Relaxed structures from a DFT study of HfCp2Me2 adsorbed on bare W(110)

They can include metastable forms and reference structures, such as a clean host or a free molecule. Learned potentials proposed many of the starting structures, and made any amorphous part.

A slab (C12H16HfW64), relaxed in r2SCAN+rVV10 with the first 32 atoms held:
93
Lattice="10.9511 0 0 -3.6504 10.3248 0 0 0 28" pbc="T T F"
W 0.913 1.291 5
W 3.65 1.291 5
W 6.388 1.291 5
W 9.126 1.291 5
W 0 3.872 5
W 2.738 3.872 5
W 5.476 3.872 5
W 8.213 3.872 5
W -0.913 6.453 5
W 1.825 6.453 5
W 4.563 6.453 5
W 7.301 6.453 5
W -1.825 9.034 5
W 0.913 9.034 5
W 3.65 9.034 5
W 6.388 9.034 5
W 0 0 7.235
W 2.738 0 7.235
W 5.476 0 7.235
W 8.213 0 7.235
W -0.913 2.581 7.235
W 1.825 2.581 7.235
W 4.563 2.581 7.235
W 7.301 2.581 7.235
W -1.825 5.162 7.235
W 0.913 5.162 7.235
W 3.65 5.162 7.235
W 6.388 5.162 7.235
W -2.738 7.744 7.235
W 0 7.744 7.235
W 2.738 7.744 7.235
W 5.476 7.744 7.235
W 0.903 1.278 9.461
W 3.634 1.288 9.476
W 6.377 1.305 9.49
W 9.12 1.293 9.472
W 0.003 3.864 9.483
W 2.74 3.862 9.498
W 5.452 3.864 9.482
W 8.213 3.876 9.475
W -0.912 6.45 9.481
W 1.833 6.441 9.484
W 4.571 6.45 9.471
W 7.307 6.48 9.46
W -1.825 9.025 9.478
W 0.916 9.029 9.472
W 3.654 9.04 9.473
W 6.391 9.047 9.47
W 5.427 0.042 11.632
W -0.909 2.584 11.632
W 6.386 5.092 11.638
W -1.802 5.151 11.636
W 0.024 7.749 11.643
W -3.644 10.319 11.612
W -0.907 10.297 11.627
W 8.211 0.01 11.672
W 1.839 2.525 11.658
W 7.371 2.557 11.661
W 0.902 5.21 11.667
W 8.185 7.713 11.675
W 2.743 7.815 11.655
W 5.489 7.75 11.657
W 4.542 2.585 11.78
W 3.641 5.251 11.759
C 6.184 3.592 13.377
C 2.3 4.601 13.417
C 4.278 8.402 13.485
H 5.335 2.829 13.583
H 7.104 2.944 13.641
H 3.135 8.29 13.588
H 1.731 2.461 13.714
C 2.637 3.151 13.655
H 1.238 4.879 13.723
H 4.416 9.484 13.773
Hf 5.67 6.192 14.022
C 3.329 5.363 14.243
H -2.411 7.821 14.267
H 6.074 4.021 14.411
H 4.511 7.959 14.502
H 2.939 6.308 14.622
C 3.43 3.105 14.873
H 8.586 5.205 14.873
C 7.827 7.3 14.9
C 3.783 4.369 15.243
C 7.865 5.924 15.237
H 3.684 2.189 15.389
H 6.472 8.935 15.532
C 6.76 7.895 15.6
H 4.287 4.619 16.167
C 6.819 5.674 16.162
C 6.123 6.894 16.379
H 6.622 4.733 16.654
H 5.291 7.044 17.052

A slab (C12H16HfW64), relaxed in r2SCAN+rVV10 with the first 32 atoms held:
93
Lattice="10.9511 0 0 -3.6504 10.3248 0 0 0 28" pbc="T T F"
W 0.913 1.291 5
W 3.65 1.291 5
W 6.388 1.291 5
W 9.126 1.291 5
W 0 3.872 5
W 2.738 3.872 5
W 5.476 3.872 5
W 8.213 3.872 5
W -0.913 6.453 5
W 1.825 6.453 5
W 4.563 6.453 5
W 7.301 6.453 5
W -1.825 9.034 5
W 0.913 9.034 5
W 3.65 9.034 5
W 6.388 9.034 5
W 0 0 7.235
W 2.738 0 7.235
W 5.476 0 7.235
W 8.213 0 7.235
W -0.913 2.581 7.235
W 1.825 2.581 7.235
W 4.563 2.581 7.235
W 7.301 2.581 7.235
W -1.825 5.162 7.235
W 0.913 5.162 7.235
W 3.65 5.162 7.235
W 6.388 5.162 7.235
W -2.738 7.744 7.235
W 0 7.744 7.235
W 2.738 7.744 7.235
W 5.476 7.744 7.235
W 0.909 1.282 9.463
W 3.641 1.294 9.486
W 6.377 1.298 9.482
W 9.124 1.29 9.478
W 0.013 3.861 9.481
W 2.748 3.864 9.476
W 5.469 3.88 9.486
W 8.218 3.869 9.464
W 1.839 6.444 9.481
W 7.305 6.45 9.482
W -0.911 6.452 9.468
W 4.57 6.459 9.463
W -1.821 9.031 9.482
W 0.917 9.031 9.464
W 3.651 9.036 9.478
W 6.388 9.034 9.487
W 7.315 2.586 11.637
W 10.025 2.571 11.625
W -1.814 5.15 11.642
W 0.869 5.193 11.626
W 6.422 5.175 11.61
W -2.734 7.74 11.649
W 0.015 7.737 11.642
W 5.478 7.746 11.635
W 2.743 7.76 11.625
W -0.913 10.288 11.61
W 1.825 10.309 11.637
W 7.299 10.321 11.635
W 4.588 2.564 11.726
W 4.568 10.321 11.653
W 1.815 2.562 11.75
W 3.665 5.178 11.75
C 2.008 4.386 13.538
C 3.394 2.496 13.816
C 4.252 3.712 13.817
H 1.129 5.007 13.805
C 1.965 2.911 13.87
C 3.383 4.919 13.87
H 3.716 1.564 14.256
H 5.238 3.72 14.258
H 1.199 2.416 14.462
H 3.593 5.805 14.463
H -0.389 4.426 15.525
H 1.156 6.626 15.552
Hf 2.705 3.892 15.967
C 0.351 4.673 16.276
C 1.167 5.834 16.29
H 2.066 1.14 16.497
H 3.812 1.381 16.519
H 5.449 3.748 16.514
H 5.05 5.464 16.514
C 2.856 1.831 16.813
C 4.686 4.475 16.816
C 0.666 3.905 17.42
C 1.982 5.779 17.443
H 0.232 2.954 17.686
H 2.725 6.507 17.73
H 2.839 1.849 17.907
H 4.662 4.47 17.911
C 1.677 4.586 18.136
H 2.158 4.237 19.036

A slab (C12H16HfW64), relaxed in r2SCAN+rVV10 with the first 32 atoms held:
93
Lattice="10.9511 0 0 -3.6504 10.3248 0 0 0 28" pbc="T T F"
W 0.913 1.291 5
W 3.65 1.291 5
W 6.388 1.291 5
W 9.126 1.291 5
W 0 3.872 5
W 2.738 3.872 5
W 5.476 3.872 5
W 8.213 3.872 5
W -0.913 6.453 5
W 1.825 6.453 5
W 4.563 6.453 5
W 7.301 6.453 5
W -1.825 9.034 5
W 0.913 9.034 5
W 3.65 9.034 5
W 6.388 9.034 5
W 0 0 7.235
W 2.738 0 7.235
W 5.476 0 7.235
W 8.213 0 7.235
W -0.913 2.581 7.235
W 1.825 2.581 7.235
W 4.563 2.581 7.235
W 7.301 2.581 7.235
W -1.825 5.162 7.235
W 0.913 5.162 7.235
W 3.65 5.162 7.235
W 6.388 5.162 7.235
W -2.738 7.744 7.235
W 0 7.744 7.235
W 2.738 7.744 7.235
W 5.476 7.744 7.235
W 0.901 1.283 9.484
W 3.632 1.303 9.485
W 6.372 1.301 9.48
W 9.117 1.281 9.462
W 0.001 3.871 9.497
W 2.741 3.885 9.484
W 5.485 3.877 9.459
W 8.231 3.867 9.495
W -0.902 6.438 9.495
W 7.319 6.44 9.472
W 1.831 6.465 9.462
W 4.567 6.463 9.476
W -1.827 9.023 9.459
W 0.897 9.045 9.48
W 3.63 9.048 9.451
W 6.38 9.026 9.476
W 5.469 0.004 11.642
W 8.181 0.006 11.636
W 7.228 2.614 11.632
W 3.7 5.215 11.617
W 6.405 5.168 11.622
W 5.503 7.724 11.613
W 8.213 7.725 11.623
W -0.056 7.801 11.633
W 2.72 7.772 11.636
W 7.267 10.259 11.616
W 2.711 0.021 11.688
W 10 2.534 11.718
W 1.817 2.587 11.743
W 4.534 2.599 11.688
W 0.943 5.214 11.719
W -1.762 5.116 11.803
C 9.624 0.678 13.29
C 2.567 6.187 13.291
C 2.284 1.347 13.643
H 9.721 1.795 13.639
H 4.272 2.278 13.649
C 3.144 2.558 13.643
H 1.545 5.724 13.64
H 2.92 0.374 13.65
H 8.635 0.357 13.719
H 2.541 7.227 13.719
H 8.426 5.642 13.82
H 10.382 0.144 13.886
H 3.322 5.651 13.889
Hf 0.142 3.768 14.083
C 9.127 5.148 14.53
C 1.385 1.486 14.803
C 2.718 3.359 14.805
H 8.103 3.214 14.933
H -0.354 6.767 14.942
H 0.757 0.698 15.191
C 8.872 3.922 15.206
H 3.253 4.215 15.19
C -0.759 5.802 15.211
C 1.804 2.599 15.549
C -1.141 3.793 16.249
C -0.322 4.96 16.252
H 1.441 2.857 16.534
H 9.887 2.96 16.932
H 0.485 5.169 16.939

A slab (C12H16HfW64), relaxed in rev-vdW-DF2 with the first 32 atoms held:
93
Lattice="10.9873 0 0 -3.6624 10.3589 0 0 0 28.0924" pbc="T T F"
W 0.916 1.295 5.016
W 3.662 1.295 5.016
W 6.409 1.295 5.016
W 9.156 1.295 5.016
W 0 3.885 5.016
W 2.747 3.885 5.016
W 5.494 3.885 5.016
W 8.24 3.885 5.016
W -0.916 6.474 5.016
W 1.831 6.474 5.016
W 4.578 6.474 5.016
W 7.325 6.474 5.016
W -1.831 9.064 5.016
W 0.916 9.064 5.016
W 3.662 9.064 5.016
W 6.409 9.064 5.016
W 0 0 7.259
W 2.747 0 7.259
W 5.494 0 7.259
W 8.24 0 7.259
W -0.916 2.59 7.259
W 1.831 2.59 7.259
W 4.578 2.59 7.259
W 7.325 2.59 7.259
W -1.831 5.179 7.259
W 0.916 5.179 7.259
W 3.662 5.179 7.259
W 6.409 5.179 7.259
W -2.747 7.77 7.259
W 0 7.77 7.259
W 2.747 7.77 7.259
W 5.494 7.77 7.259
W 0.918 1.285 9.5
W 3.633 1.29 9.496
W 6.407 1.3 9.497
W 9.154 1.295 9.506
W 0.013 3.87 9.511
W 2.748 3.882 9.514
W 5.475 3.885 9.488
W 8.239 3.89 9.498
W -0.918 6.474 9.499
W 1.843 6.467 9.509
W 4.584 6.47 9.514
W 7.323 6.505 9.49
W -1.828 9.059 9.514
W 0.919 9.057 9.504
W 3.669 9.061 9.505
W 6.411 9.072 9.498
W 5.481 0.022 11.648
W 2.751 0.006 11.674
W 8.245 0.026 11.675
W -0.91 2.588 11.663
W 4.612 2.599 11.671
W 7.402 2.562 11.694
W 6.394 5.102 11.678
W -1.82 5.171 11.664
W 0.876 5.243 11.667
W 8.213 7.736 11.69
W 0 7.783 11.682
W 2.753 7.82 11.701
W 5.493 7.762 11.733
W -3.656 10.356 11.651
W 1.871 2.583 11.807
W 3.622 5.166 11.813
C 6.111 3.53 13.375
C 2.029 4.488 13.49
H 5.174 2.853 13.568
H 3.056 8.287 13.641
C 4.219 8.26 13.615
H 6.991 2.811 13.661
H 1.108 5.159 13.69
C 1.792 3.088 13.983
H 4.457 9.289 13.971
Hf 5.538 6.131 14.071
C 3.279 5.024 14.214
H 0.765 2.841 14.286
H 6.058 3.983 14.408
H -2.729 7.915 14.504
H 4.304 7.705 14.619
H 3.055 5.995 14.704
H 8.513 5.246 14.842
C 2.822 2.835 14.981
C 7.599 7.277 15.094
C 3.605 3.931 15.17
C 7.734 5.873 15.274
H 2.896 1.906 15.549
H 4.373 4.002 15.941
C 6.492 7.713 15.858
H 6.128 8.738 15.916
C 6.707 5.447 16.169
C 5.928 6.586 16.52
H 6.586 4.443 16.57
H 5.08 6.598 17.202

A slab (C12H16HfW64), relaxed in vdW-DF2 with the first 32 atoms held:
93
Lattice="11.2424 0 0 -3.7475 10.5994 0 0 0 28.7448" pbc="T T F"
W 0.937 1.325 5.133
W 3.747 1.325 5.133
W 6.558 1.325 5.133
W 9.369 1.325 5.133
W 0 3.975 5.133
W 2.811 3.975 5.133
W 5.622 3.975 5.133
W 8.431 3.975 5.133
W -0.937 6.625 5.133
W 1.873 6.625 5.133
W 4.684 6.625 5.133
W 7.495 6.625 5.133
W -1.874 9.274 5.133
W 0.937 9.274 5.133
W 3.747 9.274 5.133
W 6.558 9.274 5.133
W 0 0 7.428
W 2.811 0 7.428
W 5.622 0 7.428
W 8.431 0 7.428
W -0.937 2.65 7.428
W 1.873 2.65 7.428
W 4.684 2.65 7.428
W 7.495 2.65 7.428
W -1.874 5.299 7.428
W 0.937 5.299 7.428
W 3.747 5.299 7.428
W 6.558 5.299 7.428
W -2.811 7.95 7.428
W 0 7.95 7.428
W 2.811 7.95 7.428
W 5.622 7.95 7.428
W 0.932 1.311 9.703
W 3.734 1.317 9.723
W 6.545 1.339 9.73
W 9.349 1.335 9.733
W 0.016 3.967 9.738
W 2.818 3.96 9.734
W 5.611 3.962 9.721
W 8.428 3.986 9.703
W -0.927 6.621 9.725
W 4.692 6.63 9.74
W 7.499 6.666 9.712
W -1.865 9.269 9.732
W 0.946 9.258 9.723
W 3.761 9.263 9.743
W 6.551 9.284 9.727
W 1.892 6.607 9.754
W -0.909 2.664 11.899
W -1.841 5.294 11.928
W 6.634 5.275 11.886
W -0.959 10.563 11.92
W 1.826 10.582 11.903
W 7.493 10.584 11.921
W 8.457 0.07 11.964
W 1.838 2.595 12.019
W 4.713 2.582 12.041
W 7.49 2.65 12.045
W 0.952 5.341 11.974
W 3.783 5.27 12.046
W 0.02 7.928 11.956
W 8.409 7.93 11.967
W 2.823 7.99 11.986
W 5.615 7.966 12.076
C 2.244 4.495 14.009
C 8.085 1.668 14.066
H 3.176 8.339 14.07
H 8.305 0.585 14.209
C 4.29 8.181 14.16
C 1.871 3.081 14.296
C 4.233 3.169 14.314
C 3.749 4.625 14.287
C 3.064 2.327 14.444
H 1.595 5.269 14.429
Hf 5.743 6.093 14.377
H 7.17 1.83 14.649
H 8.917 2.181 14.56
H 4.63 9.104 14.631
H 0.925 2.798 14.734
H 3.097 1.293 14.76
H 5.136 2.907 14.856
H 4.242 7.458 15.027
H 8.712 5.066 15.138
H 3.866 5.144 15.275
H 8.372 7.726 15.414
C 7.907 5.551 15.665
C 7.733 6.959 15.822
C 6.856 4.897 16.375
H 6.729 3.829 16.47
C 6.579 7.17 16.627
H 6.182 8.129 16.926
C 6.039 5.898 16.977
H 5.174 5.724 17.599

A slab (C12H16HfW64), relaxed in rev-vdW-DF2 with the first 32 atoms held:
93
Lattice="10.9873 0 0 -3.6624 10.3589 0 0 0 28.0924" pbc="T T F"
W 0.916 1.295 5.016
W 3.662 1.295 5.016
W 6.409 1.295 5.016
W 9.156 1.295 5.016
W 0 3.885 5.016
W 2.747 3.885 5.016
W 5.494 3.885 5.016
W 8.24 3.885 5.016
W -0.916 6.474 5.016
W 1.831 6.474 5.016
W 4.578 6.474 5.016
W 7.325 6.474 5.016
W -1.831 9.064 5.016
W 0.916 9.064 5.016
W 3.662 9.064 5.016
W 6.409 9.064 5.016
W 0 0 7.259
W 2.747 0 7.259
W 5.494 0 7.259
W 8.24 0 7.259
W -0.916 2.59 7.259
W 1.831 2.59 7.259
W 4.578 2.59 7.259
W 7.325 2.59 7.259
W -1.831 5.179 7.259
W 0.916 5.179 7.259
W 3.662 5.179 7.259
W 6.409 5.179 7.259
W -2.747 7.77 7.259
W 0 7.77 7.259
W 2.747 7.77 7.259
W 5.494 7.77 7.259
W 0.905 1.287 9.512
W 3.645 1.308 9.513
W 6.394 1.307 9.508
W 9.147 1.285 9.49
W 0.001 3.884 9.532
W 2.75 3.897 9.512
W 5.503 3.889 9.488
W 8.259 3.88 9.523
W -0.905 6.458 9.523
W 1.837 6.486 9.489
W 4.582 6.486 9.502
W 7.344 6.461 9.501
W -1.833 9.054 9.487
W 0.9 9.075 9.508
W 3.641 9.08 9.476
W 6.4 9.057 9.502
W 3.72 5.231 11.647
W 5.52 7.751 11.643
W 7.296 10.289 11.648
W 2.721 0.023 11.718
W 5.485 0.006 11.674
W 8.204 0.01 11.667
W 4.548 2.607 11.718
W 7.252 2.621 11.665
W 6.426 5.187 11.655
W -0.053 7.828 11.664
W 2.726 7.801 11.667
W 8.239 7.752 11.655
W 10.029 2.537 11.752
W 1.816 2.6 11.781
W -1.758 5.129 11.85
W 0.952 5.238 11.751
C 9.649 0.65 13.341
C 2.605 6.224 13.341
H 8.644 0.301 13.743
H 2.93 0.367 13.697
C 2.297 1.348 13.686
H 9.732 1.749 13.725
H 4.291 2.302 13.7
C 3.154 2.565 13.686
H 1.599 5.779 13.725
H 2.601 7.287 13.743
H 8.427 5.708 13.771
H 10.4 0.086 13.935
H 3.389 5.703 13.932
Hf 0.119 3.803 14.099
C -1.835 5.196 14.472
C 1.381 1.492 14.832
C 2.706 3.38 14.832
H 8.091 3.274 14.913
H -0.365 6.833 14.892
H 0.738 0.702 15.214
C 8.87 3.985 15.184
H 3.235 4.249 15.216
C -0.779 5.865 15.172
C 1.772 2.626 15.572
C -0.374 5.045 16.248
C -1.203 3.88 16.255
H 1.399 2.888 16.561
H 9.839 3.059 16.969
H 0.424 5.268 16.954

A slab (C12H16HfW64), relaxed in vdW-DF2 with the first 32 atoms held:
93
Lattice="11.2424 0 0 -3.7475 10.5994 0 0 0 28.7448" pbc="T T F"
W 0.937 1.325 5.133
W 3.747 1.325 5.133
W 6.558 1.325 5.133
W 9.369 1.325 5.133
W 0 3.975 5.133
W 2.811 3.975 5.133
W 5.622 3.975 5.133
W 8.431 3.975 5.133
W -0.937 6.625 5.133
W 1.873 6.625 5.133
W 4.684 6.625 5.133
W 7.495 6.625 5.133
W -1.874 9.274 5.133
W 0.937 9.274 5.133
W 3.747 9.274 5.133
W 6.558 9.274 5.133
W 0 0 7.428
W 2.811 0 7.428
W 5.622 0 7.428
W 8.431 0 7.428
W -0.937 2.65 7.428
W 1.873 2.65 7.428
W 4.684 2.65 7.428
W 7.495 2.65 7.428
W -1.874 5.299 7.428
W 0.937 5.299 7.428
W 3.747 5.299 7.428
W 6.558 5.299 7.428
W -2.811 7.95 7.428
W 0 7.95 7.428
W 2.811 7.95 7.428
W 5.622 7.95 7.428
W 0.948 1.315 9.733
W 6.551 1.326 9.733
W 9.366 1.306 9.709
W 0.02 3.965 9.716
W 2.829 3.959 9.745
W 5.623 3.984 9.704
W 8.433 3.969 9.707
W -0.933 6.628 9.723
W 1.888 6.634 9.712
W 4.685 6.623 9.737
W 7.508 6.628 9.72
W -1.877 9.273 9.728
W 0.93 9.278 9.73
W 3.743 9.274 9.733
W 6.558 9.274 9.743
W 3.725 1.34 9.752
W 7.511 2.644 11.923
W 10.303 2.649 11.917
W 6.615 5.256 11.905
W 0.956 5.353 11.938
W 8.423 7.91 11.935
W -0.002 7.965 11.949
W 1.953 10.549 11.926
W 8.467 0.032 12.008
W -1.839 5.283 11.989
W 3.782 5.285 11.965
W 5.643 7.86 11.958
W 2.797 7.958 11.962
W 7.468 10.547 11.987
W -0.937 10.594 11.964
W 1.831 2.682 12.104
W 4.718 2.665 12.073
C 3.976 7.101 13.824
C 3.092 1.63 13.887
C 5.915 10.388 14.025
H 2.933 0.536 14.085
H 10.738 0.027 14.213
Hf 0.029 3.949 14.224
H 3.888 6.062 14.198
H 4.96 7.444 14.199
C 4.459 2.124 14.286
H 3.215 7.681 14.376
H 5.75 9.439 14.536
H 9.124 0.584 14.55
H 5.195 1.382 14.591
C 2.07 2.549 14.553
H 1.305 1.976 15.101
C 4.23 3.257 15.191
H 8.122 4.199 15.187
H -1.744 6.504 15.321
C 2.902 3.488 15.37
H 5.03 3.827 15.647
C 9.083 4.337 15.658
C -1.429 5.555 15.724
H 2.501 4.28 15.989
C 9.844 3.327 16.313
H 9.551 2.296 16.445
C -0.212 5.303 16.426
H 0.544 6.037 16.66
C -0.203 3.929 16.806
H 0.567 3.431 17.377
